Relaxed structures from a DFT study of the reaction Hf-N-H* + SiH2I2 → Hf-N-SiH2I* + HI (next cycle's ligand exchange; following N-H* + HfCl4 → N-HfCl3* + HCl and then N-HfCl3* + NH3 → N-HfCl2(NH2)* + HCl and then N-HfCl2(NH2)* + NH3 → N-HfCl(NH2)2* + HCl and then N-HfCl(NH2)2* + NH3 → N-Hf(NH2)3* + HCl; the grafted Hf is bonded to one N and two NH2 of the surface) on β-Si3N4(0001) with 6.0 NH2 and 6.0 NH per nm²

They can include metastable forms and reference structures, such as a clean host or a free molecule. Learned potentials proposed many of the starting structures, and made any amorphous part.

A slab (H51HfIN72Si46), relaxed in r2SCAN+rVV10 with the first 60 atoms held:
171
Lattice="13.1581 0 0 -6.5791 11.3953 0 0 0 27.5" pbc="T T F"
H 10.907 0.976 6
H 6.859 1.361 6
H 1.971 1.461 6
H 4.328 4.775 6
H 0.28 5.159 6
H 8.55 5.26 6
H -2.251 8.573 6
H 6.859 8.958 6
H 1.971 9.058 6
H 4.546 1.866 6.36
H -0.657 2.727 6.36
H 9.268 3.005 6.359
H -2.033 5.664 6.36
H 5.922 6.525 6.36
H 2.69 6.803 6.359
H 4.546 9.463 6.36
H -0.657 10.323 6.36
H -3.89 10.602 6.359
N 8.772 0 7.197
Si 10.487 0.212 7.197
Si 7.731 1.378 7.197
Si 1.52 2.207 7.197
N -0.203 2.392 7.197
N 4.609 2.426 7.197
N 8.752 2.779 7.197
N 2.193 3.798 7.197
Si 3.908 4.011 7.197
Si 1.152 5.177 7.197
Si 8.099 6.006 7.197
N -1.97 6.225 7.197
N 6.376 6.19 7.197
N 2.173 6.577 7.197
N -4.386 7.597 7.197
Si -2.672 7.809 7.197
Si 7.731 8.975 7.197
Si 1.52 9.804 7.197
N -0.203 9.989 7.197
N 4.609 10.023 7.197
N -4.406 10.375 7.197
N 4.386 0 8.649
N 10.985 1.02 8.649
N 1.97 1.372 8.649
N 6.782 1.406 8.649
Si 5.059 1.591 8.649
Si -1.152 2.42 8.649
Si 9.251 3.586 8.649
N -2.193 3.798 8.649
N 4.406 4.818 8.649
N 0.203 5.205 8.649
N 8.549 5.171 8.649
Si -1.52 5.39 8.649
Si 5.427 6.218 8.649
Si 2.672 7.384 8.649
N 4.386 7.597 8.649
N -2.173 8.617 8.649
N 1.97 8.969 8.649
N 6.782 9.003 8.649
Si 5.059 9.188 8.649
Si -1.152 10.017 8.649
Si -3.908 11.183 8.649
N 8.776 0.006 10.114
Si 10.498 0.205 10.099
Si 7.739 1.389 10.095
Si 1.51 2.211 10.107
N -0.218 2.402 10.097
N 4.618 2.415 10.097
N 8.755 2.796 10.104
N 2.191 3.8 10.12
Si 3.91 4.002 10.107
Si 1.154 5.187 10.104
Si 8.082 6.004 10.101
N -1.962 6.221 10.1
N 6.358 6.179 10.097
N 2.182 6.585 10.095
N 8.773 7.592 10.118
Si -2.67 7.804 10.093
Si 7.735 8.976 10.095
Si 1.513 9.809 10.085
N -0.214 9.991 10.099
N 4.616 10.011 10.095
N -4.401 10.382 10.1
N 11.003 1.018 11.546
N -2.202 8.642 11.54
N 2.009 8.98 11.518
N 6.78 8.953 11.53
Si 5.072 9.158 11.538
N 4.382 0.004 11.64
N 1.965 1.387 11.569
N 6.787 1.391 11.552
Si 5.064 1.587 11.556
Si -1.157 2.432 11.564
Si 9.236 3.606 11.571
N 4.41 4.785 11.564
N 0.21 5.232 11.554
N 8.531 5.179 11.559
Si -1.503 5.41 11.572
Si 5.414 6.186 11.562
Si 2.668 7.386 11.56
Si -1.144 10.022 11.579
Si -3.917 11.196 11.561
N -2.203 3.819 11.674
N 4.384 7.576 11.653
N 6.419 6.191 12.944
Si 1.532 9.826 12.932
N 4.61 10.055 12.92
Si 10.515 0.224 12.999
Si 7.746 1.32 12.978
Si 1.526 2.238 13.021
N -0.168 2.448 12.954
N 4.592 2.454 12.959
N 8.716 2.729 12.963
Si 1.132 5.176 13.032
Si 8.109 6.012 13.017
N -2.01 6.308 12.962
N 2.132 6.572 12.965
Si -2.713 7.856 12.973
Si 7.691 8.964 13.003
N -0.156 9.979 12.957
N -4.474 10.354 12.95
N 2.195 3.82 13.129
Si 3.9 4.033 13.055
N 8.752 7.611 13.14
N 2.238 11.389 13.081
H 9.487 2.667 13.631
H -0.467 3.187 13.6
H -2.451 5.673 13.631
H 4.295 1.815 13.69
H 2.852 6.554 13.687
H 6.019 6.772 13.674
H 4.51 9.449 13.723
H -4.737 11.035 13.679
H -3.039 9.627 14.251
N 10.909 1.107 14.425
N 0.097 5.027 14.393
N 8.712 5.219 14.426
N -2.327 8.891 14.387
N 6.739 8.935 14.447
N 6.829 1.109 14.492
N 1.856 1.31 14.454
H 11.868 1.399 14.549
N 4.32 4.891 14.461
H -0.571 5.777 14.5
N 1.779 9.213 14.545
H 6.047 1.758 14.552
H 8.413 4.27 14.592
H 2.808 1.054 14.715
H 5.275 5.069 14.717
H 1.636 8.225 14.741
H 6.28 9.794 14.716
Hf -0.525 10.149 15.03
H 2.589 9.524 15.062
H -2.587 8.399 15.239
H 7.225 8.547 15.245
H 10.503 0.779 15.289
H 7.455 1.35 15.257
H 1.431 1.745 15.267
H 0.619 4.939 15.269
H 3.687 4.925 15.258
H 8.688 5.763 15.277
N 4.463 0.006 15.641
H 4.633 0.885 16.12
H -2.923 10.994 16.105
H -0.527 7.543 16.271
N -0.377 8.539 16.377
N 0.547 10.787 17.077
H 1.395 11.334 17.169
I 1.998 5.791 17.302
H 2.235 8.933 17.313
Si 0.774 9.033 17.528
H -0.178 11.27 17.596
H 0.448 8.812 18.955

A slab (H51HfIN72Si46), relaxed in r2SCAN+rVV10 with the first 60 atoms held:
171
Lattice="13.1581 0 0 -6.5791 11.3953 0 0 0 27.5" pbc="T T F"
H 10.907 0.976 6
H 6.859 1.361 6
H 1.971 1.461 6
H 4.328 4.775 6
H 0.28 5.159 6
H 8.55 5.26 6
H -2.251 8.573 6
H 6.859 8.958 6
H 1.971 9.058 6
H 4.546 1.866 6.36
H -0.657 2.727 6.36
H 9.268 3.005 6.359
H -2.033 5.664 6.36
H 5.922 6.525 6.36
H 2.69 6.803 6.359
H 4.546 9.463 6.36
H -0.657 10.323 6.36
H -3.89 10.602 6.359
N 8.772 0 7.197
Si 10.487 0.212 7.197
Si 7.731 1.378 7.197
Si 1.52 2.207 7.197
N -0.203 2.392 7.197
N 4.609 2.426 7.197
N 8.752 2.779 7.197
N 2.193 3.798 7.197
Si 3.908 4.011 7.197
Si 1.152 5.177 7.197
Si 8.099 6.006 7.197
N -1.97 6.225 7.197
N 6.376 6.19 7.197
N 2.173 6.577 7.197
N -4.386 7.597 7.197
Si -2.672 7.809 7.197
Si 7.731 8.975 7.197
Si 1.52 9.804 7.197
N -0.203 9.989 7.197
N 4.609 10.023 7.197
N -4.406 10.375 7.197
N 4.386 0 8.649
N 10.985 1.02 8.649
N 1.97 1.372 8.649
N 6.782 1.406 8.649
Si 5.059 1.591 8.649
Si -1.152 2.42 8.649
Si 9.251 3.586 8.649
N -2.193 3.798 8.649
N 4.406 4.818 8.649
N 0.203 5.205 8.649
N 8.549 5.171 8.649
Si -1.52 5.39 8.649
Si 5.427 6.218 8.649
Si 2.672 7.384 8.649
N 4.386 7.597 8.649
N -2.173 8.617 8.649
N 1.97 8.969 8.649
N 6.782 9.003 8.649
Si 5.059 9.188 8.649
Si -1.152 10.017 8.649
Si -3.908 11.183 8.649
N 8.776 0.004 10.113
Si 10.496 0.202 10.097
Si 7.741 1.389 10.093
Si 1.515 2.21 10.105
N -0.213 2.4 10.096
N 4.619 2.417 10.097
N 8.756 2.796 10.103
N 2.193 3.798 10.117
Si 3.912 4.003 10.107
Si 1.153 5.182 10.107
Si 8.087 6.007 10.1
N -1.963 6.223 10.107
N 6.361 6.176 10.096
N 2.178 6.585 10.1
N -4.385 7.594 10.1
Si -2.673 7.811 10.092
Si 7.736 8.975 10.092
Si 1.512 9.808 10.086
N -0.213 9.994 10.098
N 4.616 10.008 10.098
N -4.406 10.387 10.1
N 10.996 1.018 11.542
N 6.789 1.393 11.55
Si -1.164 2.43 11.548
N -2.228 8.671 11.528
N 6.784 8.942 11.526
N 2.011 8.98 11.522
Si 5.078 9.152 11.54
N 4.38 0.011 11.644
N 1.967 1.387 11.57
Si 5.066 1.589 11.555
Si 9.238 3.612 11.568
N 4.41 4.787 11.565
N 0.212 5.204 11.562
N 8.553 5.19 11.553
Si -1.508 5.414 11.581
Si 5.425 6.183 11.566
Si 2.671 7.386 11.564
Si -1.148 10.026 11.576
Si -3.918 11.192 11.563
N -2.2 3.813 11.667
N 4.387 7.57 11.659
N -0.16 2.43 12.936
N 6.437 6.166 12.941
Si 1.531 9.827 12.935
N 4.629 10.057 12.919
Si 10.52 0.216 12.993
Si 7.75 1.321 12.974
Si 1.537 2.233 13.02
N 4.6 2.455 12.962
N 8.716 2.729 12.956
Si 1.147 5.171 13.027
Si 8.132 6.01 13.031
N -1.947 6.335 12.968
N 2.128 6.575 12.975
Si -2.686 7.852 12.968
Si 7.706 8.94 12.994
N -0.157 9.979 12.954
N -4.488 10.356 12.952
N 2.202 3.813 13.118
Si 3.909 4.033 13.054
N -4.376 7.604 13.086
N 2.242 11.392 13.082
H 4.283 1.816 13.685
H 9.46 2.715 13.651
H -0.64 2.879 13.703
H 2.858 6.557 13.688
H 6.023 6.702 13.698
H 4.621 9.476 13.747
H -4.773 11.02 13.68
H -1.351 6.03 13.759
H -3.04 9.613 14.243
N 10.942 1.068 14.445
N 0.139 5.255 14.443
N -2.321 8.885 14.389
N 6.768 8.886 14.446
N 6.82 1.12 14.48
N 1.866 1.325 14.466
H 6.037 1.77 14.516
N 4.315 4.889 14.467
N 8.519 5.274 14.53
H 8.2 4.321 14.634
N 1.778 9.23 14.553
H 2.806 0.979 14.673
H 11.928 1.116 14.664
H 5.267 5.058 14.746
H 9.485 5.332 14.823
H 1.636 8.246 14.766
H 6.393 9.751 14.808
H -0.042 4.371 14.902
Hf -0.537 10.174 15.027
H 2.599 9.541 15.055
H 0.621 5.79 15.178
H -2.601 8.389 15.234
H 7.195 8.354 15.192
H 10.426 0.769 15.262
H 7.43 1.371 15.255
H 1.565 1.833 15.292
H 3.67 4.93 15.252
N 4.433 0.023 15.613
H 4.6 0.908 16.082
H -2.93 10.997 16.103
H -0.554 7.606 16.318
N -0.38 8.599 16.404
N 0.514 10.86 17.074
H 7.927 0.032 17.169
I 2.02 5.947 17.308
H 2.235 9.054 17.323
Si 0.772 9.118 17.544
H -0.228 11.332 17.58
H 0.46 8.903 18.975

A slab (H51HfIN72Si46), relaxed in r2SCAN+rVV10 with the first 60 atoms held:
171
Lattice="13.1581 0 0 -6.5791 11.3953 0 0 0 27.5" pbc="T T F"
H 10.907 0.976 6
H 6.859 1.361 6
H 1.971 1.461 6
H 4.328 4.775 6
H 0.28 5.159 6
H 8.55 5.26 6
H -2.251 8.573 6
H 6.859 8.958 6
H 1.971 9.058 6
H 4.546 1.866 6.36
H -0.657 2.727 6.36
H 9.268 3.005 6.359
H -2.033 5.664 6.36
H 5.922 6.525 6.36
H 2.69 6.803 6.359
H 4.546 9.463 6.36
H -0.657 10.323 6.36
H -3.89 10.602 6.359
N 8.772 0 7.197
Si 10.487 0.212 7.197
Si 7.731 1.378 7.197
Si 1.52 2.207 7.197
N -0.203 2.392 7.197
N 4.609 2.426 7.197
N 8.752 2.779 7.197
N 2.193 3.798 7.197
Si 3.908 4.011 7.197
Si 1.152 5.177 7.197
Si 8.099 6.006 7.197
N -1.97 6.225 7.197
N 6.376 6.19 7.197
N 2.173 6.577 7.197
N -4.386 7.597 7.197
Si -2.672 7.809 7.197
Si 7.731 8.975 7.197
Si 1.52 9.804 7.197
N -0.203 9.989 7.197
N 4.609 10.023 7.197
N -4.406 10.375 7.197
N 4.386 0 8.649
N 10.985 1.02 8.649
N 1.97 1.372 8.649
N 6.782 1.406 8.649
Si 5.059 1.591 8.649
Si -1.152 2.42 8.649
Si 9.251 3.586 8.649
N -2.193 3.798 8.649
N 4.406 4.818 8.649
N 0.203 5.205 8.649
N 8.549 5.171 8.649
Si -1.52 5.39 8.649
Si 5.427 6.218 8.649
Si 2.672 7.384 8.649
N 4.386 7.597 8.649
N -2.173 8.617 8.649
N 1.97 8.969 8.649
N 6.782 9.003 8.649
Si 5.059 9.188 8.649
Si -1.152 10.017 8.649
Si -3.908 11.183 8.649
N 8.776 0.005 10.115
Si 10.495 0.206 10.101
Si 7.739 1.389 10.099
Si 1.509 2.209 10.107
N -0.218 2.4 10.101
N 4.614 2.412 10.098
N 8.763 2.793 10.099
N 2.189 3.8 10.126
Si 3.91 3.998 10.103
Si 1.155 5.188 10.104
Si 8.083 6.004 10.099
N -1.958 6.219 10.105
N 6.358 6.178 10.096
N 2.182 6.585 10.095
N 8.772 7.591 10.114
Si -2.67 7.804 10.093
Si 7.734 8.976 10.093
Si 1.508 9.81 10.086
N -0.217 9.99 10.104
N 4.615 10.012 10.092
N -4.404 10.382 10.096
N -2.208 8.636 11.54
N 2.004 8.982 11.519
N 6.773 8.95 11.526
Si 5.067 9.164 11.538
N 11 1.013 11.551
N 1.969 1.387 11.567
N 6.791 1.402 11.551
Si 5.071 1.576 11.554
Si -1.157 2.422 11.57
Si 9.247 3.602 11.562
N 4.407 4.788 11.56
N 0.216 5.234 11.566
N 8.535 5.176 11.553
Si -1.501 5.412 11.579
Si 5.413 6.19 11.558
Si 2.668 7.395 11.553
Si -1.142 10.014 11.596
Si -3.915 11.193 11.555
N -2.198 11.393 11.637
N -2.191 3.819 11.677
N 4.384 7.58 11.653
N 4.584 2.447 12.947
N 8.734 2.732 12.943
N 6.409 6.182 12.947
Si 1.512 9.829 12.936
N 4.596 10.057 12.921
N -4.488 10.351 12.933
Si 10.486 0.225 13.006
Si 7.729 1.345 13.005
Si 1.539 2.226 13.023
N -0.158 2.432 12.961
Si 3.908 4.018 13.035
Si 1.154 5.173 13.025
Si 8.102 6 13.009
N -2 6.306 12.981
N 2.161 6.558 12.958
Si -2.725 7.854 12.972
Si 7.686 8.957 12.994
N -0.17 9.953 12.979
N 2.203 3.813 13.148
N 8.74 7.597 13.128
N 2.21 11.391 13.099
H 9.489 2.679 13.626
H -0.481 3.141 13.621
H -2.464 5.67 13.633
H 2.915 6.512 13.643
H 6.042 6.819 13.65
H 4.409 1.817 13.724
H 4.399 9.433 13.694
H -4.718 11.032 13.673
H -2.998 9.712 14.11
N 10.879 1.102 14.434
N 1.883 1.29 14.448
N 4.329 4.9 14.447
N 0.157 5.062 14.433
N 8.703 5.204 14.422
N -2.382 8.919 14.356
N 6.727 8.913 14.434
N 6.804 1.205 14.462
H -0.515 5.808 14.542
N 1.761 9.118 14.506
H 11.839 1.349 14.618
H 8.412 4.249 14.573
H 1.659 8.112 14.579
H 6.134 1.936 14.66
H 5.296 5.079 14.663
H 6.198 9.742 14.664
H 2.829 1.084 14.77
H 2.533 9.415 15.086
Hf -0.483 10.033 15.113
H 1.327 1.571 15.246
H -2.809 8.515 15.187
H 7.233 8.588 15.247
H 10.367 0.862 15.271
H 7.368 1.011 15.293
H 3.775 4.735 15.275
H 0.683 4.935 15.289
H 8.642 5.743 15.274
H -1.044 7.41 15.783
N -2.049 11.303 15.773
N -0.582 8.195 16.229
H -2.869 10.901 16.219
H 4.782 0.714 16.337
N 0.778 10.771 16.662
H 1.678 10.387 16.922
I 2.634 7.041 17.328
H 0.374 11.151 17.511
Si 0.198 7.716 17.638
H -0.37 6.454 18.181
H 0.29 8.741 18.693

A slab (H51HfIN72Si46), relaxed in r2SCAN+rVV10 with the first 60 atoms held:
171
Lattice="13.1581 0 0 -6.5791 11.3953 0 0 0 27.5" pbc="T T F"
H 10.907 0.976 6
H 6.859 1.361 6
H 1.971 1.461 6
H 4.328 4.775 6
H 0.28 5.159 6
H 8.55 5.26 6
H -2.251 8.573 6
H 6.859 8.958 6
H 1.971 9.058 6
H 4.546 1.866 6.36
H -0.657 2.727 6.36
H 9.268 3.005 6.359
H -2.033 5.664 6.36
H 5.922 6.525 6.36
H 2.69 6.803 6.359
H 4.546 9.463 6.36
H -0.657 10.323 6.36
H -3.89 10.602 6.359
N 8.772 0 7.197
Si 10.487 0.212 7.197
Si 7.731 1.378 7.197
Si 1.52 2.207 7.197
N -0.203 2.392 7.197
N 4.609 2.426 7.197
N 8.752 2.779 7.197
N 2.193 3.798 7.197
Si 3.908 4.011 7.197
Si 1.152 5.177 7.197
Si 8.099 6.006 7.197
N -1.97 6.225 7.197
N 6.376 6.19 7.197
N 2.173 6.577 7.197
N -4.386 7.597 7.197
Si -2.672 7.809 7.197
Si 7.731 8.975 7.197
Si 1.52 9.804 7.197
N -0.203 9.989 7.197
N 4.609 10.023 7.197
N -4.406 10.375 7.197
N 4.386 0 8.649
N 10.985 1.02 8.649
N 1.97 1.372 8.649
N 6.782 1.406 8.649
Si 5.059 1.591 8.649
Si -1.152 2.42 8.649
Si 9.251 3.586 8.649
N -2.193 3.798 8.649
N 4.406 4.818 8.649
N 0.203 5.205 8.649
N 8.549 5.171 8.649
Si -1.52 5.39 8.649
Si 5.427 6.218 8.649
Si 2.672 7.384 8.649
N 4.386 7.597 8.649
N -2.173 8.617 8.649
N 1.97 8.969 8.649
N 6.782 9.003 8.649
Si 5.059 9.188 8.649
Si -1.152 10.017 8.649
Si -3.908 11.183 8.649
N 8.776 0.005 10.115
Si 10.495 0.206 10.101
Si 7.739 1.389 10.1
Si 1.509 2.209 10.107
N -0.218 2.399 10.101
N 4.614 2.412 10.098
N 8.763 2.793 10.098
N 2.189 3.8 10.125
Si 3.91 3.998 10.103
Si 1.155 5.188 10.105
Si 8.083 6.004 10.099
N -1.958 6.219 10.105
N 6.358 6.178 10.096
N 2.181 6.585 10.095
N 8.772 7.591 10.114
Si -2.67 7.804 10.093
Si 7.734 8.976 10.093
Si 1.508 9.81 10.087
N -0.217 9.989 10.104
N 4.615 10.012 10.092
N -4.404 10.382 10.096
N -2.208 8.635 11.54
N 2.003 8.982 11.52
N 6.773 8.95 11.526
Si 5.066 9.165 11.537
N 11 1.013 11.551
N 1.969 1.387 11.567
N 6.792 1.402 11.552
Si 5.072 1.576 11.554
Si -1.156 2.422 11.569
Si 9.248 3.603 11.561
N 4.407 4.788 11.56
N 0.216 5.234 11.566
N 8.535 5.176 11.552
Si -1.501 5.412 11.579
Si 5.412 6.19 11.558
Si 2.668 7.395 11.554
Si -1.142 10.014 11.597
Si -3.915 11.193 11.555
N -2.198 11.393 11.637
N -2.19 3.819 11.676
N 4.384 7.58 11.653
N 4.585 2.447 12.947
N 8.735 2.732 12.942
N 6.408 6.181 12.947
Si 1.51 9.829 12.937
N 4.595 10.057 12.92
N -4.487 10.35 12.934
Si 10.486 0.225 13.006
Si 7.729 1.347 13.006
Si 1.539 2.226 13.023
N -0.157 2.431 12.961
Si 3.908 4.018 13.035
Si 1.155 5.173 13.026
Si 8.102 5.999 13.009
N -2 6.306 12.981
N 2.161 6.558 12.959
Si -2.726 7.853 12.972
Si 7.686 8.957 12.994
N -0.171 9.952 12.98
N 2.204 3.813 13.148
N 8.739 7.597 13.128
N 2.21 11.391 13.101
H 9.49 2.681 13.626
H -0.481 3.141 13.621
H -2.464 5.669 13.634
H 2.917 6.511 13.643
H 4.418 1.818 13.725
H 6.041 6.818 13.65
H 4.4 9.433 13.694
H -4.716 11.031 13.674
H -2.998 9.711 14.112
N 10.88 1.101 14.434
N 1.884 1.29 14.449
N 4.33 4.899 14.447
N 0.156 5.061 14.432
N 8.702 5.204 14.422
N -2.384 8.916 14.358
N 6.727 8.913 14.434
N 6.807 1.214 14.464
H -0.515 5.807 14.542
N 1.76 9.117 14.507
H 11.84 1.347 14.617
H 8.411 4.248 14.573
H 1.661 8.109 14.576
H 6.142 1.947 14.666
H 5.297 5.078 14.663
H 6.199 9.743 14.664
H 2.83 1.09 14.769
H 2.532 9.413 15.087
Hf -0.484 10.023 15.116
H 1.329 1.573 15.246
H -2.812 8.512 15.187
H 7.233 8.588 15.246
H 10.368 0.864 15.271
H 7.366 1.007 15.294
H 3.775 4.735 15.275
H 0.684 4.936 15.289
H 8.636 5.742 15.274
H -1.045 7.399 15.781
N -2.047 11.296 15.777
N -0.582 8.184 16.227
H -2.875 10.897 16.21
H 4.782 0.706 16.342
N 0.772 10.764 16.664
H 1.68 10.395 16.92
I 2.635 7.034 17.326
H 0.369 11.146 17.512
Si 0.198 7.704 17.636
H -0.368 6.441 18.176
H 0.288 8.728 18.692
